Relaxed structures: F-43m ScNiSb(110) on Pm-3m BaSnO3(110)

3 cells of ScNiSb(110) on 3 of BaSnO3(110), with [1-1-2] along [1-11]; the film is strained by −3.9% and −3.9% in the plane and +2.6% along its normal. The learned potential PET-MAD placed the film on the substrate, for up to three pairs of terminations. DFT then relaxed up to 6 Å on each side of the interface, with the rest of the substrate held and the rest of the film rigid, and the same atoms of each slab alone.

The interface (21 Ba, 33 Ni, 63 O, 33 Sb, 33 Sc and 21 Sn atoms), relaxed in r2SCAN+rVV10:
204
Lattice="4.1233 5.8312 0 -8.2465 5.8312 0 0 0 57.6" pbc="T T F"
O -6.184 4.471 6.719
O -2.061 4.47 6.719
O 2.063 4.471 6.719
Ba -4.122 5.684 7.727
Ba 0.001 5.684 7.727
Ba -4.122 11.515 7.727
O 0.001 2.621 7.871
O -4.122 8.452 7.871
O 0.001 8.452 7.871
Sn -2.06 2.974 7.968
Sn 2.063 2.974 7.968
Sn -2.06 8.805 7.968
O -6.185 7.136 9.167
O -2.061 7.136 9.167
O 2.062 7.136 9.167
O -2.065 4.23 9.539
O 2.058 4.23 9.539
O -2.065 10.061 9.539
O -0.001 0.017 10.798
Ba -0.002 2.889 10.849
Sn -6.185 5.826 10.802
O -4.124 5.848 10.798
Sn -2.062 5.826 10.802
O -0.001 5.848 10.798
Sn 2.061 5.826 10.802
Ba -4.126 8.72 10.849
Ba -0.003 8.72 10.849
O -2.062 1.458 12.271
O -6.185 4.373 12.271
O -2.062 4.373 12.271
O 2.062 4.373 12.271
O -6.185 7.289 12.271
O -2.062 7.289 12.271
Ba 0 0 13.729
O -4.123 2.916 13.729
Sn -2.062 2.916 13.729
O 0 2.916 13.729
Sn 2.062 2.916 13.729
Ba -4.123 5.831 13.729
Ba 0 5.831 13.729
O -4.123 8.747 13.729
Sn -2.062 8.747 13.729
O -2.062 1.458 15.187
O -6.185 4.373 15.187
O -2.062 4.373 15.187
O 2.062 4.373 15.187
O -6.185 7.289 15.187
O -2.062 7.289 15.187
O 0 0 16.645
Ba -4.123 2.916 16.645
Ba 0 2.916 16.645
Sn -6.185 5.831 16.645
O -4.123 5.831 16.645
Sn -2.062 5.831 16.645
O 0 5.831 16.645
Sn 2.062 5.831 16.645
Ba -4.123 8.747 16.645
O -2.062 1.458 18.102
O -6.185 4.373 18.102
O -2.062 4.373 18.102
O 2.062 4.373 18.102
O -6.185 7.289 18.102
O -2.062 7.289 18.102
Ba 0 0 19.56
O -4.123 2.916 19.56
Sn -2.062 2.916 19.56
O 0 2.916 19.56
Sn 2.062 2.916 19.56
Ba -4.123 5.831 19.56
Ba 0 5.831 19.56
O -4.123 8.747 19.56
Sn -2.062 8.747 19.56
O -2.062 1.458 21.018
O -6.185 4.373 21.018
O -2.062 4.373 21.018
O 2.062 4.373 21.018
O -6.185 7.289 21.018
O -2.062 7.289 21.018
O 0.015 0.079 22.426
Ba -4.104 8.746 22.37
Ba -0.002 8.736 22.428
Ba 0.031 2.931 22.488
O -4.128 5.728 22.495
Sn -6.18 5.815 22.476
Sn -2.071 5.825 22.493
O 0.003 5.856 22.523
Sn 2.085 5.85 22.475
O -2.271 7.312 23.927
O -2.273 10.149 23.894
O -1.993 1.464 23.956
O 2.139 4.428 23.968
O -6.094 7.218 24.002
O -1.952 4.441 24.052
O -4.181 2.996 25.124
Ba 0.104 0.179 25.339
Ba 0.023 5.763 25.396
Sn -2.022 8.73 25.397
Sn -5.756 8.797 25.414
Sn -2.167 2.882 25.491
Ba -4.098 5.738 25.461
O 0.513 2.985 25.799
O -2.299 10.25 26.639
O -2.085 7.23 26.715
O -0.723 4.832 27.71
O -7.57 6.76 27.747
Sc 0.073 2.914 27.839
Sc -6.859 5.022 28.472
Sc -1.353 6.592 28.476
Sb 2.701 3.855 28.784
Sb 1.286 7.669 28.837
Ni -2.146 4.19 28.924
Ni 3.296 6.28 28.901
Ni -3.62 8.12 28.926
Sb -4.111 5.692 28.975
Ni 1.236 3.282 30.923
Sb -2.183 8.629 30.925
Sb 0.545 0.859 31.022
Sc -3.547 3.718 31.044
Sb -0.828 4.713 31.023
Ni -5.625 5.236 31.002
Sc 1.932 5.717 30.999
Ni -0.144 7.139 31.001
Sc -4.925 7.693 30.977
Sc -0.12 2.791 33.178
Sb 2.594 3.757 33.186
Ni -2.188 4.247 33.21
Sb -4.278 5.7 33.196
Ni 3.314 6.192 33.2
Sc -1.508 6.687 33.178
Sb 1.223 7.63 33.21
Ni -3.565 8.142 33.177
Sc -2.869 10.556 33.174
Sb 0.53 0.836 35.381
Ni 1.247 3.277 35.383
Sc -3.565 3.763 35.383
Sb -0.844 4.723 35.381
Ni -5.625 5.221 35.383
Sc 1.933 5.706 35.383
Ni -0.127 7.165 35.383
Sc -4.939 7.65 35.383
Sb -2.219 8.611 35.381
Sc -0.129 2.791 37.584
Sb 2.592 3.751 37.582
Ni -2.189 4.249 37.583
Sb -4.28 5.695 37.582
Ni 3.309 6.193 37.583
Sc -1.503 6.678 37.584
Sb 1.217 7.639 37.582
Ni -3.563 8.137 37.583
Sc -2.877 10.566 37.584
Sb 0.53 0.836 39.783
Ni 1.247 3.277 39.784
Sc -3.565 3.763 39.785
Sb -0.844 4.723 39.783
Ni -5.625 5.221 39.784
Sc 1.933 5.706 39.785
Ni -0.127 7.165 39.784
Sc -4.939 7.65 39.785
Sb -2.219 8.611 39.783
Sc -0.129 2.791 41.985
Sb 2.592 3.751 41.983
Ni -2.189 4.249 41.985
Sb -4.28 5.695 41.983
Ni 3.309 6.193 41.985
Sc -1.503 6.678 41.985
Sb 1.217 7.639 41.983
Ni -3.563 8.137 41.985
Sc -2.877 10.566 41.985
Sb 0.53 0.836 44.184
Ni 1.247 3.277 44.185
Sc -3.565 3.763 44.186
Sb -0.844 4.723 44.184
Ni -5.625 5.221 44.185
Sc 1.933 5.706 44.186
Ni -0.127 7.165 44.185
Sc -4.939 7.65 44.186
Sb -2.219 8.611 44.184
Sc -0.125 2.791 46.363
Sb 2.594 3.751 46.367
Ni -2.19 4.246 46.361
Sb -4.278 5.695 46.367
Ni 3.308 6.19 46.361
Sc -1.499 6.678 46.363
Sb 1.22 7.639 46.367
Ni -3.564 8.134 46.361
Sc -2.874 10.566 46.363
Sb 0.539 0.838 48.542
Ni 1.242 3.273 48.531
Sb -0.835 4.726 48.542
Ni -5.63 5.217 48.531
Ni -0.132 7.16 48.531
Sb -2.21 8.613 48.542
Sc -3.568 3.759 48.578
Sc 1.93 5.702 48.578
Sc -4.942 7.646 48.578
Ni -2.281 4.212 50.582
Ni 3.217 6.156 50.582
Ni -3.655 8.099 50.582
Sc -0.165 2.777 50.705
Sc -1.539 6.665 50.705
Sc -2.914 10.552 50.705
Sb 2.549 3.733 50.912
Sb -4.323 5.677 50.912
Sb 1.174 7.621 50.912

The strained slab of F-43m ScNiSb(110) alone (33 Ni, 33 Sb and 33 Sc atoms), relaxed in r2SCAN+rVV10:
99
Lattice="4.1233 5.8312 0 -8.2465 5.8312 0 0 0 35.84" pbc="T T F"
Sb 2.563 3.702 6.765
Sb -4.309 5.645 6.765
Sb 1.189 7.589 6.765
Sc -0.15 2.743 7.002
Sc -1.524 6.631 7.002
Sc -2.898 10.518 7.002
Ni -2.227 4.195 7.121
Ni 3.271 6.139 7.121
Ni -3.601 8.083 7.121
Ni 1.268 3.248 9.146
Sc -3.5 3.746 9.113
Sb -0.771 4.712 9.144
Ni -5.604 5.191 9.146
Sc 1.997 5.69 9.113
Sb -7.643 6.655 9.144
Ni -0.106 7.135 9.146
Sc -4.875 7.634 9.112
Sb -2.145 8.599 9.144
Sc -0.067 2.775 11.33
Ni -2.132 4.232 11.333
Sb -4.221 5.679 11.323
Ni 3.366 6.176 11.333
Sc -1.442 6.662 11.33
Sb 1.277 7.623 11.323
Ni -3.506 8.119 11.333
Sb -5.595 9.566 11.323
Sc -2.816 10.55 11.33
Ni 1.31 3.263 13.52
Sc -3.501 3.748 13.521
Sb -0.781 4.708 13.519
Ni -5.562 5.206 13.52
Sc 1.996 5.692 13.521
Sb -7.653 6.652 13.519
Ni -0.064 7.15 13.52
Sc -4.876 7.635 13.521
Sb -2.155 8.596 13.519
Sc -0.065 2.776 15.721
Ni -2.126 4.235 15.721
Sb -4.217 5.68 15.72
Ni 3.372 6.178 15.721
Sc -1.44 6.664 15.721
Sb 1.281 7.624 15.72
Ni -3.5 8.122 15.721
Sb -5.591 9.568 15.72
Sc -2.814 10.551 15.721
Ni 1.31 3.263 17.921
Sc -3.501 3.748 17.922
Sb -0.781 4.708 17.92
Ni -5.562 5.206 17.921
Sc 1.996 5.692 17.922
Sb -7.653 6.652 17.92
Ni -0.064 7.15 17.921
Sc -4.876 7.635 17.922
Sb -2.155 8.596 17.92
Sc -0.065 2.776 20.123
Ni -2.126 4.235 20.122
Sb -4.217 5.68 20.121
Ni 3.372 6.178 20.122
Sc -1.44 6.664 20.123
Sb 1.281 7.624 20.121
Ni -3.5 8.122 20.122
Sb -5.591 9.568 20.121
Sc -2.814 10.551 20.123
Ni 1.31 3.263 22.323
Sc -3.501 3.748 22.323
Sb -0.781 4.708 22.322
Ni -5.562 5.206 22.323
Sc 1.996 5.692 22.323
Sb -7.653 6.652 22.322
Ni -0.064 7.15 22.323
Sc -4.876 7.635 22.323
Sb -2.155 8.596 22.322
Sc -0.062 2.776 24.501
Ni -2.126 4.232 24.498
Sb -4.215 5.68 24.504
Ni 3.371 6.175 24.498
Sc -1.436 6.664 24.501
Sb 1.283 7.624 24.504
Ni -3.501 8.119 24.498
Sb -5.589 9.568 24.504
Sc -2.811 10.551 24.501
Ni 1.305 3.258 26.669
Sc -3.505 3.744 26.715
Sb -0.772 4.711 26.68
Ni -5.567 5.202 26.669
Sc 1.993 5.688 26.715
Sb -7.644 6.655 26.68
Ni -0.069 7.146 26.669
Sc -4.879 7.631 26.715
Sb -2.146 8.598 26.68
Ni -2.218 4.197 28.72
Ni 3.28 6.141 28.72
Ni -3.592 8.085 28.72
Sc -0.102 2.763 28.842
Sc -1.476 6.65 28.842
Sc -2.85 10.537 28.842
Sb 2.612 3.719 29.05
Sb -4.26 5.662 29.05
Sb 1.237 7.606 29.05
